Relaxed structures: VN

In VN, every N atom was replaced by P or As. Each began in the structure of VN, and the atoms and the lattice relaxed within its symmetry.

VN (I41md), relaxed in r2SCAN (VASP):
{"group": "I4_1md", "cell": {"a": 2.677, "c": 9.509}, "sites": [["N", "4a", 0, 0, 0.5828], ["V", "4a", 0, 0, 0.0004]]}

VN (I41md), relaxed in PBEsol (Quantum ESPRESSO):
{"group": "I4_1md", "cell": {"a": 2.658, "c": 9.434}, "sites": [["N", "4a", 0, 0, 0.5828], ["V", "4a", 0, 0, 0.0004]]}

VN (I41md), relaxed in optB86b-vdW (VASP):
{"group": "I4_1md", "cell": {"a": 2.675, "c": 9.489}, "sites": [["N", "4a", 0, 0, 0.5828], ["V", "4a", 0, 0, 0.0004]]}

VN (I41md), relaxed in GAM (VASP):
{"group": "I4_1md", "cell": {"a": 2.691, "c": 9.523}, "sites": [["N", "4a", 0, 0, 0.5827], ["V", "4a", 0, 0, 0.0005]]}

VN (I41md), relaxed in r2SCAN+rVV10 (VASP):
{"group": "I4_1md", "cell": {"a": 2.675, "c": 9.498}, "sites": [["N", "4a", 0, 0, 0.5828], ["V", "4a", 0, 0, 0.0004]]}

VN (I41md), relaxed in HSE06 (VASP):
{"group": "I4_1md", "cell": {"a": 2.655, "c": 9.423}, "sites": [["N", "4a", 0, 0, 0.5827], ["V", "4a", 0, 0, 0.0005]]}

VN (I41md), relaxed in r2SCAN0 (VASP):
{"group": "I4_1md", "cell": {"a": 2.652, "c": 9.41}, "sites": [["N", "4a", 0, 0, 0.5827], ["V", "4a", 0, 0, 0.0005]]}

VP (I41md), relaxed in r2SCAN (VASP):
{"group": "I4_1md", "cell": {"a": 3.156, "c": 10.587}, "sites": [["P", "4a", 0, 0, 0.5827], ["V", "4a", 0, 0, 0.0005]]}

VP (I41md), relaxed in optB86b-vdW (VASP):
{"group": "I4_1md", "cell": {"a": 3.159, "c": 10.558}, "sites": [["P", "4a", 0, 0, 0.5825], ["V", "4a", 0, 0, 0.0007]]}

VP (I41md), relaxed in GAM (VASP):
{"group": "I4_1md", "cell": {"a": 3.102, "c": 9.934}, "sites": [["P", "4a", 0, 0, 0.5801], ["V", "4a", 0, 0, 0.0031]]}

VP (I41md), relaxed in HSE06 (VASP):
{"group": "I4_1md", "cell": {"a": 3.134, "c": 10.385}, "sites": [["P", "4a", 0, 0, 0.582], ["V", "4a", 0, 0, 0.0011]]}

VAs (I41md), relaxed in r2SCAN (VASP):
{"group": "I4_1md", "cell": {"a": 3.291, "c": 11.063}, "sites": [["As", "4a", 0, 0, 0.5826], ["V", "4a", 0, 0, 0.0006]]}

VAs (I41md), relaxed in PBEsol (Quantum ESPRESSO):
{"group": "I4_1md", "cell": {"a": 3.272, "c": 10.905}, "sites": [["As", "4a", 0, 0, 0.5822], ["V", "4a", 0, 0, 0.001]]}

VAs (I41md), relaxed in optB86b-vdW (VASP):
{"group": "I4_1md", "cell": {"a": 3.3, "c": 11.015}, "sites": [["As", "4a", 0, 0, 0.5823], ["V", "4a", 0, 0, 0.0009]]}

VAs (I41md), relaxed in GAM (VASP):
{"group": "I4_1md", "cell": {"a": 3.311, "c": 10.482}, "sites": [["As", "4a", 0, 0, 0.5792], ["V", "4a", 0, 0, 0.004]]}

VAs (I41md), relaxed in r2SCAN+rVV10 (VASP):
{"group": "I4_1md", "cell": {"a": 3.287, "c": 11.02}, "sites": [["As", "4a", 0, 0, 0.5825], ["V", "4a", 0, 0, 0.0007]]}

VAs (I41md), relaxed in HSE06 (VASP):
{"group": "I4_1md", "cell": {"a": 3.271, "c": 10.833}, "sites": [["As", "4a", 0, 0, 0.5821], ["V", "4a", 0, 0, 0.0011]]}

VAs (I41md), relaxed in r2SCAN0 (VASP):
{"group": "I4_1md", "cell": {"a": 3.26, "c": 10.793}, "sites": [["As", "4a", 0, 0, 0.5819], ["V", "4a", 0, 0, 0.0013]]}
